Relaxed structures from a DFT study of an adlayer of C6H6 on Si-terminated hexagonal MoSi2(10-11)

They can include metastable forms and reference structures, such as a clean host or a free molecule. Learned potentials proposed many of the starting structures, and made any amorphous part.

A slab (C6H6Mo18Si42), relaxed in rev-vdW-DF2 with the first 27 atoms held:
72
Lattice="10.3614 0 0 -1.1248 10.3002 0 0 0 25" pbc="T T F"
Si 4.466 0.665 6
Si 9.451 2.389 6.018
Si 7.545 4.098 6
Si 2.169 5.822 6.018
Si 0.262 7.532 6
Si 5.248 9.255 6.018
Si 1.502 1.751 6.596
Si 4.58 5.184 6.596
Si 7.659 8.617 6.596
Si 7.383 1.099 7.139
Mo 5.476 2.832 7.148
Si 0.1 4.532 7.139
Mo 8.555 6.265 7.148
Si 3.179 7.965 7.139
Mo 1.273 9.699 7.148
Mo 9.818 0.487 7.717
Mo 2.536 3.92 7.717
Mo 5.614 7.354 7.717
Si 3.408 1.566 8.296
Mo 8.417 3.292 8.287
Si 6.487 4.999 8.296
Mo 1.134 6.726 8.287
Si -0.796 8.433 8.296
Mo 4.213 10.159 8.287
Si 0.491 2.657 8.839
Si 3.57 6.09 8.839
Si 6.649 9.524 8.839
Si 1.386 0.379 9.378
Si 6.367 2.08 9.418
Si 4.47 3.797 9.376
Si 9.445 5.533 9.425
Si 7.544 7.235 9.365
Si 2.154 8.982 9.397
Si 8.778 1.469 10.071
Si 1.467 4.927 10.128
Si 4.569 8.335 10.058
Mo 2.355 2.602 10.534
Si 7.391 4.228 10.49
Mo 8.511 9.411 10.474
Si 4.284 0.815 10.563
Mo 5.381 5.945 10.58
Si 0.053 7.658 10.604
Mo 2.486 7.111 11.055
Mo 6.719 0.179 11.176
Mo 9.799 3.597 11.195
Mo 5.296 2.995 11.58
Mo 8.329 6.474 11.579
Mo 1.057 9.892 11.578
Si 3.393 4.764 11.838
Si 0.255 1.185 11.886
Si 6.457 8.107 11.856
Si 7.701 2.372 12.23
Si 3.454 9.237 12.226
Si 0.307 5.825 12.353
Si 6.658 4.919 12.708
Si 3.279 1.589 12.785
Si 1.305 3.204 12.846
Si 4.415 7.047 12.754
Si 9.368 8.555 12.806
Si 7.609 10.245 12.859
C 3.308 4.784 13.852
H 3.971 3.969 14.17
C 1.878 4.438 14.248
C 0.929 5.64 14.214
C 3.869 6.117 14.376
H -0.027 5.368 14.699
C 1.521 6.834 14.871
C 2.849 7.022 14.985
H 4.728 5.966 15.05
H 1.844 3.945 15.235
H 0.836 7.573 15.294
H 3.228 7.906 15.507

A slab (C6H6Mo18Si42), relaxed in rev-vdW-DF2 with the first 27 atoms held:
72
Lattice="10.3614 0 0 -1.1248 10.3002 0 0 0 25" pbc="T T F"
Si 4.466 0.665 6
Si 9.451 2.389 6.018
Si 7.545 4.098 6
Si 2.169 5.822 6.018
Si 0.262 7.532 6
Si 5.248 9.255 6.018
Si 1.502 1.751 6.596
Si 4.58 5.184 6.596
Si 7.659 8.617 6.596
Si 7.383 1.099 7.139
Mo 5.476 2.832 7.148
Si 0.1 4.532 7.139
Mo 8.555 6.265 7.148
Si 3.179 7.965 7.139
Mo 1.273 9.699 7.148
Mo 9.818 0.487 7.717
Mo 2.536 3.92 7.717
Mo 5.614 7.354 7.717
Si 3.408 1.566 8.296
Mo 8.417 3.292 8.287
Si 6.487 4.999 8.296
Mo 1.134 6.726 8.287
Si -0.796 8.433 8.296
Mo 4.213 10.159 8.287
Si 0.491 2.657 8.839
Si 3.57 6.09 8.839
Si 6.649 9.524 8.839
Si 1.39 0.371 9.379
Si 6.365 2.108 9.42
Si 4.463 3.805 9.376
Si 9.446 5.556 9.418
Si 7.541 7.24 9.373
Si 2.151 8.953 9.427
Si 8.759 1.47 10.062
Si 1.483 4.914 10.079
Si 4.562 8.342 10.088
Si 4.291 0.818 10.523
Mo 5.419 5.994 10.477
Mo 8.492 9.422 10.479
Mo 2.336 2.537 10.579
Si 7.341 4.281 10.572
Si 0.075 7.699 10.597
Mo 9.736 3.646 11.123
Mo 6.709 0.187 11.174
Mo 2.51 7.045 11.216
Mo 5.276 3.033 11.6
Mo 8.343 6.489 11.602
Mo 1.059 9.899 11.611
Si 0.269 1.254 11.788
Si 3.405 4.694 11.843
Si 6.478 8.143 11.832
Si 7.678 2.419 12.211
Si 3.445 9.329 12.242
Si 0.358 5.821 12.266
Si 1.305 3.552 12.733
Si 8.785 0.022 12.841
Si 3.433 1.605 12.799
Si 6.336 5.154 12.81
Si 4.577 6.868 12.827
Si 9.377 8.599 12.826
C 1.477 2.807 14.537
H 0.714 2.014 14.574
C 2.895 2.222 14.62
H 4.948 2.927 15.075
H 2.923 1.273 15.194
C 3.89 3.189 15.159
C 1.158 3.925 15.464
H 0.104 4.165 15.627
C 3.531 4.34 15.776
C 2.142 4.676 16.009
H 4.306 5.007 16.159
H 1.899 5.534 16.638

A slab (C6H6Mo18Si42), relaxed in rev-vdW-DF2 with the first 27 atoms held:
72
Lattice="10.3614 0 0 -1.1248 10.3002 0 0 0 25" pbc="T T F"
Si 4.466 0.665 6
Si 9.451 2.389 6.018
Si 7.545 4.098 6
Si 2.169 5.822 6.018
Si 0.262 7.532 6
Si 5.248 9.255 6.018
Si 1.502 1.751 6.596
Si 4.58 5.184 6.596
Si 7.659 8.617 6.596
Si 7.383 1.099 7.139
Mo 5.476 2.832 7.148
Si 0.1 4.532 7.139
Mo 8.555 6.265 7.148
Si 3.179 7.965 7.139
Mo 1.273 9.699 7.148
Mo 9.818 0.487 7.717
Mo 2.536 3.92 7.717
Mo 5.614 7.354 7.717
Si 3.408 1.566 8.296
Mo 8.417 3.292 8.287
Si 6.487 4.999 8.296
Mo 1.134 6.726 8.287
Si -0.796 8.433 8.296
Mo 4.213 10.159 8.287
Si 0.491 2.657 8.839
Si 3.57 6.09 8.839
Si 6.649 9.524 8.839
Si 1.387 0.373 9.38
Si 6.372 2.107 9.42
Si 4.466 3.801 9.375
Si 9.443 5.549 9.42
Si 7.542 7.241 9.371
Si 2.148 8.952 9.424
Si 8.77 1.471 10.07
Si 1.481 4.915 10.075
Si 4.561 8.341 10.084
Si 4.291 0.812 10.511
Mo 5.415 5.989 10.483
Mo 8.49 9.418 10.478
Mo 2.342 2.541 10.58
Si 7.349 4.275 10.578
Si 0.071 7.696 10.587
Mo 9.751 3.634 11.148
Mo 6.704 0.19 11.173
Mo 2.504 7.046 11.214
Mo 5.281 3.029 11.606
Mo 8.338 6.487 11.603
Mo 1.05 9.893 11.605
Si 0.277 1.25 11.825
Si 3.447 4.727 11.8
Si 6.469 8.14 11.832
Si 7.683 2.412 12.22
Si 3.439 9.331 12.239
Si 0.344 5.845 12.264
Si 1.368 3.59 12.716
Si 8.758 0.002 12.834
Si 3.421 1.569 12.772
Si 6.321 5.15 12.814
Si 4.582 6.883 12.842
Si 9.376 8.601 12.823
C 1.704 3.089 14.589
C 2.928 2.163 14.655
H 3.835 2.707 14.952
H 9.902 3.144 15.043
C 0.435 2.518 15.113
H 1.91 4.069 15.056
C 2.756 0.909 15.411
H 3.649 0.302 15.583
C 0.363 1.283 15.664
C 1.546 0.472 15.837
H 9.766 0.908 16.027
H 0.336 9.815 16.352

A slab (C6H6Mo18Si42), relaxed in rev-vdW-DF2 with the first 27 atoms held:
72
Lattice="10.3614 0 0 -1.1248 10.3002 0 0 0 25" pbc="T T F"
Si 4.466 0.665 6
Si 9.451 2.389 6.018
Si 7.545 4.098 6
Si 2.169 5.822 6.018
Si 0.262 7.532 6
Si 5.248 9.255 6.018
Si 1.502 1.751 6.596
Si 4.58 5.184 6.596
Si 7.659 8.617 6.596
Si 7.383 1.099 7.139
Mo 5.476 2.832 7.148
Si 0.1 4.532 7.139
Mo 8.555 6.265 7.148
Si 3.179 7.965 7.139
Mo 1.273 9.699 7.148
Mo 9.818 0.487 7.717
Mo 2.536 3.92 7.717
Mo 5.614 7.354 7.717
Si 3.408 1.566 8.296
Mo 8.417 3.292 8.287
Si 6.487 4.999 8.296
Mo 1.134 6.726 8.287
Si -0.796 8.433 8.296
Mo 4.213 10.159 8.287
Si 0.491 2.657 8.839
Si 3.57 6.09 8.839
Si 6.649 9.524 8.839
Si 1.385 0.374 9.372
Si 6.352 2.085 9.424
Si 4.465 3.806 9.38
Si 9.45 5.541 9.419
Si 7.544 7.235 9.375
Si 2.16 8.982 9.42
Si 8.765 1.474 10.085
Si 1.487 4.904 10.069
Si 4.559 8.349 10.077
Mo 2.331 2.551 10.479
Si 7.371 4.243 10.508
Mo 8.495 9.423 10.483
Si 4.274 0.828 10.588
Mo 5.42 5.974 10.58
Si 0.068 7.709 10.576
Mo 2.469 7.067 11.15
Mo 6.707 0.183 11.211
Mo 9.782 3.625 11.175
Mo 5.255 3.028 11.605
Mo 8.362 6.463 11.601
Mo 1.057 9.919 11.603
Si 0.311 1.272 11.833
Si 3.356 4.682 11.822
Si 6.514 8.155 11.804
Si 7.643 2.461 12.242
Si 0.399 5.846 12.215
Si 3.428 9.273 12.265
Si 4.445 7.017 12.729
Si 8.782 0.013 12.841
Si 3.218 1.73 12.824
Si 1.474 3.431 12.834
Si 6.51 4.994 12.761
Si 9.401 8.584 12.812
C 6.104 5.68 14.627
C 4.768 6.434 14.578
H 6.946 6.363 14.798
H 2.605 6.093 14.923
C 3.596 5.649 15.053
H 4.826 7.399 15.12
C 6.154 4.492 15.497
H 7.138 4.072 15.721
C 3.728 4.451 15.673
C 5.028 3.886 15.948
H 2.837 3.918 16.009
H 5.095 2.976 16.546

A slab (C6H6Mo18Si42), relaxed in rev-vdW-DF2 with the first 27 atoms held:
72
Lattice="10.3614 0 0 -1.1248 10.3002 0 0 0 25" pbc="T T F"
Si 4.466 0.665 6
Si 9.451 2.389 6.018
Si 7.545 4.098 6
Si 2.169 5.822 6.018
Si 0.262 7.532 6
Si 5.248 9.255 6.018
Si 1.502 1.751 6.596
Si 4.58 5.184 6.596
Si 7.659 8.617 6.596
Si 7.383 1.099 7.139
Mo 5.476 2.832 7.148
Si 0.1 4.532 7.139
Mo 8.555 6.265 7.148
Si 3.179 7.965 7.139
Mo 1.273 9.699 7.148
Mo 9.818 0.487 7.717
Mo 2.536 3.92 7.717
Mo 5.614 7.354 7.717
Si 3.408 1.566 8.296
Mo 8.417 3.292 8.287
Si 6.487 4.999 8.296
Mo 1.134 6.726 8.287
Si -0.796 8.433 8.296
Mo 4.213 10.159 8.287
Si 0.491 2.657 8.839
Si 3.57 6.09 8.839
Si 6.649 9.524 8.839
Si 1.386 0.368 9.375
Si 6.364 2.116 9.42
Si 4.463 3.808 9.372
Si 9.431 5.518 9.424
Si 7.544 7.239 9.38
Si 2.167 8.975 9.419
Si 8.763 1.483 10.078
Si 1.482 4.908 10.085
Si 4.565 8.338 10.069
Mo 2.337 2.556 10.483
Mo 5.41 5.984 10.479
Si 0.088 7.677 10.507
Si 4.271 0.843 10.576
Si 7.353 4.262 10.589
Mo 8.499 9.407 10.579
Mo 6.673 0.201 11.15
Mo 9.787 3.617 11.211
Mo 2.498 7.059 11.174
Mo 5.261 3.053 11.603
Mo 8.334 6.463 11.606
Mo 1.079 9.896 11.601
Si 0.355 1.288 11.806
Si 3.388 4.705 11.834
Si 6.433 8.116 11.821
Si 0.36 5.895 12.242
Si 3.477 9.279 12.215
Si 7.632 2.406 12.266
Si 8.646 0.147 12.73
Si 3.244 1.718 12.813
Si 1.499 3.446 12.841
Si 6.295 5.163 12.825
Si 4.551 6.864 12.831
Si -0.769 8.428 12.759
C 9.19 9.116 14.621
C 7.844 9.853 14.574
H -0.338 9.811 14.787
H 5.686 9.479 14.915
C 6.683 9.048 15.044
H 9.013 0.513 15.126
C 9.257 7.931 15.496
H -0.114 7.526 15.72
C 6.833 7.854 15.668
C 8.139 7.311 15.948
H 5.949 7.308 16.002
H 8.22 6.404 16.55

A slab (C12H12Mo18Si42), relaxed in rev-vdW-DF2 with the first 27 atoms held:
84
Lattice="10.3614 0 0 -1.1248 10.3002 0 0 0 25" pbc="T T F"
Si 4.466 0.665 6
Si 9.451 2.389 6.018
Si 7.545 4.098 6
Si 2.169 5.822 6.018
Si 0.262 7.532 6
Si 5.248 9.255 6.018
Si 1.502 1.751 6.596
Si 4.58 5.184 6.596
Si 7.659 8.617 6.596
Si 7.383 1.099 7.139
Mo 5.476 2.832 7.148
Si 0.1 4.532 7.139
Mo 8.555 6.265 7.148
Si 3.179 7.965 7.139
Mo 1.273 9.699 7.148
Mo 9.818 0.487 7.717
Mo 2.536 3.92 7.717
Mo 5.614 7.354 7.717
Si 3.408 1.566 8.296
Mo 8.417 3.292 8.287
Si 6.487 4.999 8.296
Mo 1.134 6.726 8.287
Si -0.796 8.433 8.296
Mo 4.213 10.159 8.287
Si 0.491 2.657 8.839
Si 3.57 6.09 8.839
Si 6.649 9.524 8.839
Si 1.376 0.376 9.387
Si 6.372 2.096 9.407
Si 4.464 3.797 9.375
Si 9.443 5.522 9.424
Si 7.547 7.234 9.374
Si 2.154 8.977 9.392
Si 4.56 8.319 10.04
Si 8.773 1.464 10.059
Si 1.461 4.925 10.126
Si 4.279 0.821 10.527
Mo 2.358 2.606 10.54
Si 7.401 4.231 10.488
Si 0.073 7.644 10.537
Mo 5.383 5.939 10.575
Mo 8.5 9.39 10.565
Mo 6.674 0.187 11.114
Mo 2.485 7.101 11.062
Mo 9.802 3.588 11.214
Mo 5.308 3.004 11.575
Mo 8.346 6.471 11.595
Mo 1.068 9.887 11.582
Si 3.394 4.76 11.832
Si 6.409 8.067 11.817
Si 0.246 1.168 11.891
Si 3.474 9.241 12.213
Si 7.687 2.343 12.255
Si 0.335 5.856 12.389
Si 3.372 1.561 12.739
Si 6.687 4.915 12.711
Si 8.545 0.077 12.766
Si 1.297 3.194 12.818
Si 4.404 7.035 12.765
Si -0.781 8.457 12.787
C 3.326 4.737 13.843
H 4.002 3.924 14.137
C 0.948 5.566 14.249
C 1.906 4.367 14.252
C 3.887 6.066 14.378
H 6.875 8.792 14.601
C 9.045 9.075 14.617
C 7.607 9.612 14.552
H -0.009 5.276 14.722
C 1.544 6.737 14.944
H 4.76 5.907 15.034
C 2.872 6.944 15.031
H 0.718 9.86 15.036
H 1.887 3.861 15.233
H 9.101 8.13 15.196
C -0.349 10.072 15.154
H 0.866 7.442 15.432
C 8.386 0.413 15.494
H 3.25 7.813 15.578
H 7.326 0.624 15.659
C 0.385 0.895 15.802
C 9.347 1.185 16.049
H 1.143 1.579 16.194
H 9.081 2.026 16.69

A slab (C12H12Mo18Si42), relaxed in rev-vdW-DF2 with the first 27 atoms held:
84
Lattice="10.3614 0 0 -1.1248 10.3002 0 0 0 25" pbc="T T F"
Si 4.466 0.665 6
Si 9.451 2.389 6.018
Si 7.545 4.098 6
Si 2.169 5.822 6.018
Si 0.262 7.532 6
Si 5.248 9.255 6.018
Si 1.502 1.751 6.596
Si 4.58 5.184 6.596
Si 7.659 8.617 6.596
Si 7.383 1.099 7.139
Mo 5.476 2.832 7.148
Si 0.1 4.532 7.139
Mo 8.555 6.265 7.148
Si 3.179 7.965 7.139
Mo 1.273 9.699 7.148
Mo 9.818 0.487 7.717
Mo 2.536 3.92 7.717
Mo 5.614 7.354 7.717
Si 3.408 1.566 8.296
Mo 8.417 3.292 8.287
Si 6.487 4.999 8.296
Mo 1.134 6.726 8.287
Si -0.796 8.433 8.296
Mo 4.213 10.159 8.287
Si 0.491 2.657 8.839
Si 3.57 6.09 8.839
Si 6.649 9.524 8.839
Si 1.377 0.376 9.387
Si 6.372 2.095 9.407
Si 4.465 3.797 9.375
Si 9.444 5.522 9.424
Si 7.547 7.234 9.374
Si 2.154 8.977 9.392
Si 4.561 8.32 10.041
Si 8.773 1.464 10.06
Si 1.462 4.925 10.125
Si 4.28 0.821 10.526
Mo 2.358 2.606 10.54
Si 7.401 4.231 10.487
Si 0.074 7.644 10.536
Mo 5.384 5.939 10.575
Mo 8.5 9.39 10.566
Mo 6.675 0.186 11.116
Mo 2.486 7.101 11.062
Mo 9.801 3.588 11.212
Mo 5.309 3.003 11.574
Mo 8.346 6.47 11.595
Mo 1.069 9.887 11.582
Si 3.394 4.76 11.832
Si 6.409 8.067 11.82
Si 0.246 1.168 11.89
Si 3.475 9.241 12.213
Si 7.688 2.344 12.255
Si 0.336 5.856 12.389
Si 3.376 1.559 12.737
Si 6.687 4.915 12.711
Si 8.547 0.079 12.77
Si 1.296 3.194 12.815
Si 4.404 7.034 12.765
Si -0.781 8.456 12.785
C 3.326 4.736 13.842
H 4.003 3.923 14.137
C 0.948 5.563 14.249
C 1.906 4.364 14.251
C 3.887 6.065 14.377
H 6.882 8.808 14.617
C 9.054 9.071 14.616
C 7.62 9.622 14.558
H -0.009 5.272 14.721
C 1.544 6.733 14.945
H 4.76 5.906 15.034
C 2.871 6.941 15.032
H 0.738 9.83 15.031
H 1.887 3.857 15.232
H 9.101 8.124 15.193
C -0.326 10.055 15.154
H 0.865 7.435 15.436
C 8.418 0.428 15.501
H 3.249 7.81 15.58
H 7.361 0.651 15.67
C 0.423 0.881 15.805
C 9.39 1.187 16.055
H 1.19 1.555 16.196
H 9.135 2.031 16.698

A slab (C12H12Mo18Si42), relaxed in rev-vdW-DF2 with the first 27 atoms held:
84
Lattice="10.3614 0 0 -1.1248 10.3002 0 0 0 25" pbc="T T F"
Si 4.466 0.665 6
Si 9.451 2.389 6.018
Si 7.545 4.098 6
Si 2.169 5.822 6.018
Si 0.262 7.532 6
Si 5.248 9.255 6.018
Si 1.502 1.751 6.596
Si 4.58 5.184 6.596
Si 7.659 8.617 6.596
Si 7.383 1.099 7.139
Mo 5.476 2.832 7.148
Si 0.1 4.532 7.139
Mo 8.555 6.265 7.148
Si 3.179 7.965 7.139
Mo 1.273 9.699 7.148
Mo 9.818 0.487 7.717
Mo 2.536 3.92 7.717
Mo 5.614 7.354 7.717
Si 3.408 1.566 8.296
Mo 8.417 3.292 8.287
Si 6.487 4.999 8.296
Mo 1.134 6.726 8.287
Si -0.796 8.433 8.296
Mo 4.213 10.159 8.287
Si 0.491 2.657 8.839
Si 3.57 6.09 8.839
Si 6.649 9.524 8.839
Si 1.387 0.371 9.375
Si 6.366 2.107 9.394
Si 4.466 3.799 9.373
Si 9.44 5.531 9.402
Si 7.542 7.236 9.372
Si 2.157 8.951 9.422
Si 8.773 1.457 10.052
Si 1.476 4.901 10.051
Si 4.538 8.355 10.129
Si 4.272 0.77 10.531
Si 7.352 4.251 10.547
Mo 5.427 6.029 10.538
Si 0.118 7.661 10.488
Mo 2.35 2.532 10.576
Mo 8.462 9.375 10.576
Mo 6.69 0.23 11.066
Mo 9.751 3.624 11.122
Mo 2.52 7.009 11.232
Mo 5.271 3.006 11.582
Mo 8.37 6.439 11.571
Mo 1.058 9.89 11.581
Si 3.392 4.643 11.781
Si 6.47 8.201 11.839
Si 0.264 1.203 11.876
Si 7.675 2.378 12.223
Si 0.373 5.79 12.241
Si 3.412 9.297 12.39
Si 1.272 3.509 12.728
Si -0.622 8.356 12.704
Si 8.614 0.177 12.772
Si 3.394 1.558 12.788
Si 6.384 5.002 12.777
Si 4.405 6.603 12.859
C 6.412 8.185 13.85
H 7.083 7.37 14.15
C 4.033 9.019 14.249
C 4.99 7.825 14.258
C 6.971 9.514 14.383
C 1.748 3.191 14.594
C 2.74 2.015 14.65
H 3.082 8.717 14.727
H 2.247 4.139 14.857
C 4.626 10.194 14.937
C 7.079 0.097 15.025
H 7.844 9.362 15.039
C 2.183 0.776 15.25
H 3.679 2.308 15.152
H 4.972 7.328 15.244
H 1.694 10.189 15.259
H 5.076 0.61 15.413
C 0.475 3.043 15.35
H -0.165 3.927 15.424
H 7.455 0.977 15.555
C 0.949 0.703 15.798
C 0.089 1.864 15.883
H -0.513 10.058 16.231
H 9.5 1.787 16.414

A slab (C18H18Mo18Si42), relaxed in rev-vdW-DF2 with the first 27 atoms held:
96
Lattice="10.3614 0 0 -1.1248 10.3002 0 0 0 25" pbc="T T F"
Si 4.466 0.665 6
Si 9.451 2.389 6.018
Si 7.545 4.098 6
Si 2.169 5.822 6.018
Si 0.262 7.532 6
Si 5.248 9.255 6.018
Si 1.502 1.751 6.596
Si 4.58 5.184 6.596
Si 7.659 8.617 6.596
Si 7.383 1.099 7.139
Mo 5.476 2.832 7.148
Si 0.1 4.532 7.139
Mo 8.555 6.265 7.148
Si 3.179 7.965 7.139
Mo 1.273 9.699 7.148
Mo 9.818 0.487 7.717
Mo 2.536 3.92 7.717
Mo 5.614 7.354 7.717
Si 3.408 1.566 8.296
Mo 8.417 3.292 8.287
Si 6.487 4.999 8.296
Mo 1.134 6.726 8.287
Si -0.796 8.433 8.296
Mo 4.213 10.159 8.287
Si 0.491 2.657 8.839
Si 3.57 6.09 8.839
Si 6.649 9.524 8.839
Si 1.382 0.373 9.366
Si 6.366 2.117 9.422
Si 4.465 3.8 9.364
Si 9.435 5.538 9.421
Si 7.549 7.233 9.368
Si 2.148 8.954 9.431
Si 8.758 1.475 10.06
Si 1.477 4.913 10.068
Si 4.534 8.341 10.083
Si 4.291 0.777 10.53
Mo 5.427 5.992 10.484
Mo 8.492 9.415 10.488
Mo 2.333 2.531 10.586
Si 7.349 4.231 10.64
Si 0.102 7.682 10.565
Mo 6.726 0.183 11.114
Mo 9.772 3.643 11.119
Mo 2.547 7.028 11.252
Mo 5.251 3.025 11.572
Mo 8.334 6.485 11.615
Mo 1.037 9.903 11.568
Si 6.467 8.159 11.701
Si 0.258 1.273 11.813
Si 3.442 4.701 11.77
Si 0.349 5.821 12.269
Si 7.606 2.388 12.426
Si 3.382 9.321 12.409
Si 8.691 0.031 12.748
Si 1.363 3.6 12.726
Si 3.43 1.541 12.789
Si 6.258 5.078 12.846
Si -0.846 8.508 12.754
Si 4.554 6.774 12.91
H 5.865 8.456 14.241
C 3.782 9.111 14.319
C 7.734 2.029 14.42
H 1.784 1.087 14.55
C 1.952 3.255 14.546
C 4.871 8.058 14.475
C 8.341 0.624 14.634
C 2.571 1.856 14.591
H 6.64 2.006 14.586
H 1.577 9.145 14.698
H 4.118 10.112 14.667
H 2.6 5.357 14.894
H 6.431 10.201 14.911
C 2.526 8.711 15.03
H 0.983 3.292 15.089
H 7.899 4.116 15.101
C 2.861 4.311 15.08
C 8.332 3.117 15.22
C 9.461 0.525 15.597
C 3.52 1.621 15.698
C 3.933 4.003 15.849
C 4.899 7.365 15.781
H 8.76 9.832 15.771
H 3.678 0.594 16.034
C 9.357 2.919 16.079
H 5.841 6.903 16.09
C 2.543 7.851 16.073
H 4.567 4.803 16.227
C 9.93 1.596 16.272
C 4.204 2.645 16.258
C 3.789 7.283 16.548
H 1.612 7.601 16.588
H 9.744 3.754 16.669
H 0.383 1.475 16.99
H 4.942 2.461 17.042
H 3.807 6.762 17.507

A slab (C18H18Mo18Si42), relaxed in rev-vdW-DF2 with the first 27 atoms held:
96
Lattice="10.3614 0 0 -1.1248 10.3002 0 0 0 25" pbc="T T F"
Si 4.466 0.665 6
Si 9.451 2.389 6.018
Si 7.545 4.098 6
Si 2.169 5.822 6.018
Si 0.262 7.532 6
Si 5.248 9.255 6.018
Si 1.502 1.751 6.596
Si 4.58 5.184 6.596
Si 7.659 8.617 6.596
Si 7.383 1.099 7.139
Mo 5.476 2.832 7.148
Si 0.1 4.532 7.139
Mo 8.555 6.265 7.148
Si 3.179 7.965 7.139
Mo 1.273 9.699 7.148
Mo 9.818 0.487 7.717
Mo 2.536 3.92 7.717
Mo 5.614 7.354 7.717
Si 3.408 1.566 8.296
Mo 8.417 3.292 8.287
Si 6.487 4.999 8.296
Mo 1.134 6.726 8.287
Si -0.796 8.433 8.296
Mo 4.213 10.159 8.287
Si 0.491 2.657 8.839
Si 3.57 6.09 8.839
Si 6.649 9.524 8.839
Si 1.391 0.369 9.352
Si 6.378 2.124 9.375
Si 4.462 3.803 9.363
Si 9.439 5.536 9.424
Si 7.536 7.212 9.414
Si 2.158 8.95 9.412
Si 8.767 1.458 10.023
Si 1.487 4.892 10.022
Si 4.55 8.341 10.111
Si 4.252 0.765 10.515
Si 0.108 7.67 10.49
Mo 2.333 2.52 10.573
Si 7.337 4.278 10.636
Mo 5.455 5.999 10.614
Mo 8.444 9.361 10.578
Mo 6.678 0.246 11.033
Mo 9.77 3.6 11.078
Mo 2.525 7.045 11.176
Mo 5.214 2.958 11.538
Mo 1.044 9.909 11.562
Mo 8.467 6.471 11.695
Si 0.281 1.235 11.808
Si 6.447 8.189 11.813
Si 3.281 4.622 11.869
Si 7.62 2.357 12.183
Si 0.478 5.811 12.211
Si 3.391 9.354 12.342
Si 8.636 0.199 12.718
Si -0.586 8.417 12.717
Si 3.357 1.553 12.821
Si 1.278 3.57 12.778
Si 4.188 6.699 12.974
Si 5.524 4.797 13.074
H 8.51 4.384 13.445
C 8.159 5.379 13.819
C 6.363 8.272 13.796
H 7.014 7.445 14.087
C 4.929 7.982 14.233
C 4.036 9.22 14.197
C 6.994 9.558 14.333
C 6.779 5.106 14.462
C 1.463 2.938 14.595
C 2.73 2.056 14.692
H 3.076 8.999 14.703
C 5.821 0.1 14.811
H -0.418 6.415 14.758
C 7.156 0.218 14.936
H 9.639 2.896 14.949
C 9.093 5.748 14.937
H 3.592 2.67 15.004
H 6.429 6.026 14.974
H 7.862 9.357 14.982
C 0.199 2.33 15.105
H 1.616 3.896 15.136
H 5.203 0.911 15.197
H 4.926 7.545 15.252
H 7.569 1.111 15.415
C 2.586 0.874 15.577
C 6.889 4.075 15.553
H 6.103 3.329 15.708
C 0.18 1.177 15.806
H 3.487 0.327 15.85
C 1.402 0.45 16.071
H 9.604 0.806 16.221
C 8.949 5.192 16.173
C 7.932 4.187 16.409
H 0.242 9.865 16.709
H 9.658 5.433 16.969
H 8.025 3.524 17.273

A slab (C18H18Mo18Si42), relaxed in rev-vdW-DF2 with the first 27 atoms held:
96
Lattice="10.3614 0 0 -1.1248 10.3002 0 0 0 25" pbc="T T F"
Si 4.466 0.665 6
Si 9.451 2.389 6.018
Si 7.545 4.098 6
Si 2.169 5.822 6.018
Si 0.262 7.532 6
Si 5.248 9.255 6.018
Si 1.502 1.751 6.596
Si 4.58 5.184 6.596
Si 7.659 8.617 6.596
Si 7.383 1.099 7.139
Mo 5.476 2.832 7.148
Si 0.1 4.532 7.139
Mo 8.555 6.265 7.148
Si 3.179 7.965 7.139
Mo 1.273 9.699 7.148
Mo 9.818 0.487 7.717
Mo 2.536 3.92 7.717
Mo 5.614 7.354 7.717
Si 3.408 1.566 8.296
Mo 8.417 3.292 8.287
Si 6.487 4.999 8.296
Mo 1.134 6.726 8.287
Si -0.796 8.433 8.296
Mo 4.213 10.159 8.287
Si 0.491 2.657 8.839
Si 3.57 6.09 8.839
Si 6.649 9.524 8.839
Si 1.392 0.37 9.349
Si 6.377 2.127 9.371
Si 4.458 3.809 9.364
Si 9.444 5.535 9.428
Si 7.537 7.213 9.409
Si 2.158 8.948 9.414
Si 8.759 1.464 10.024
Si 1.492 4.892 10.041
Si 4.551 8.341 10.111
Si 4.256 0.761 10.505
Si 0.113 7.668 10.493
Mo 2.333 2.518 10.564
Si 7.339 4.287 10.64
Mo 5.466 6.006 10.609
Mo 8.435 9.364 10.578
Mo 6.675 0.251 11.034
Mo 9.763 3.607 11.083
Mo 2.532 7.037 11.173
Mo 5.216 2.961 11.529
Mo 1.046 9.918 11.564
Mo 8.464 6.487 11.691
Si 0.259 1.221 11.779
Si 6.438 8.194 11.826
Si 3.273 4.601 11.926
Si 7.623 2.377 12.191
Si 0.483 5.817 12.237
Si 3.387 9.344 12.355
Si 8.606 0.215 12.734
Si -0.604 8.444 12.698
Si 3.406 1.572 12.788
Si 1.254 3.546 12.806
Si 4.216 6.675 12.948
Si 5.546 4.754 13.104
H 8.648 4.532 13.603
C 6.337 8.287 13.808
C 8.164 5.502 13.87
H 7.009 7.481 14.107
C 4.91 7.949 14.238
C 3.986 9.165 14.225
C 6.934 9.593 14.353
H 0.629 1.83 14.491
C 1.38 2.634 14.533
C 6.792 5.131 14.491
C 2.8 2.057 14.608
H 3.021 8.908 14.704
H -0.575 6.803 14.764
C 5.735 0.026 14.909
C 7.068 0.199 15
H 6.383 6.045 14.963
C 8.97 6.108 14.984
H 7.795 9.403 15.018
H 2.808 1.083 15.143
H 4.822 2.766 15.124
C 3.764 2.998 15.245
H 4.915 7.494 15.249
H 5.076 0.732 15.416
H 7.469 1.054 15.555
C 1.029 3.64 15.568
C 7.017 4.192 15.648
H -0.03 3.848 15.722
H 6.426 3.29 15.806
C 3.382 4.063 15.985
C 1.981 4.343 16.222
C 8.786 5.719 16.277
H 4.143 4.699 16.448
C 7.941 4.578 16.559
H 1.7 5.122 16.934
H 9.399 6.151 17.073
H 8.1 4.007 17.478
